Relaxed structures from a DFT study of gaseous P4; name: tetraphosphorus

They can include metastable forms and fragments. An ion may have rearranged or come apart. Learned potentials proposed many of the starting structures.

The neutral form of the molecule with SMILES P12P3P1P23 (4 P atoms, singlet), relaxed in ωB97X-D3(BJ):
4
pbc="F F F"
P 1.212 -0.194 -0.504
P -0.455 1.185 -0.386
P -0.817 -0.951 -0.434
P 0.06 -0.04 1.325

The cation of the molecule with SMILES P12P3P1P23 (4 P atoms, charge +1, doublet), relaxed in ωB97X-D3(BJ):
4
pbc="F F F"
P 1.218 -0.295 -0.506
P -0.6 1.171 -0.307
P -0.816 -0.942 -0.521
P 0.199 0.066 1.335

The anion of the molecule with SMILES P12P3P1P23 (4 P atoms, charge -1, doublet), relaxed in ωB97X-D3(BJ):
4
pbc="F F F"
P 1.375 -0.447 -0.455
P -0.717 1.3 -0.306
P -0.762 -0.871 -0.491
P 0.105 0.018 1.252
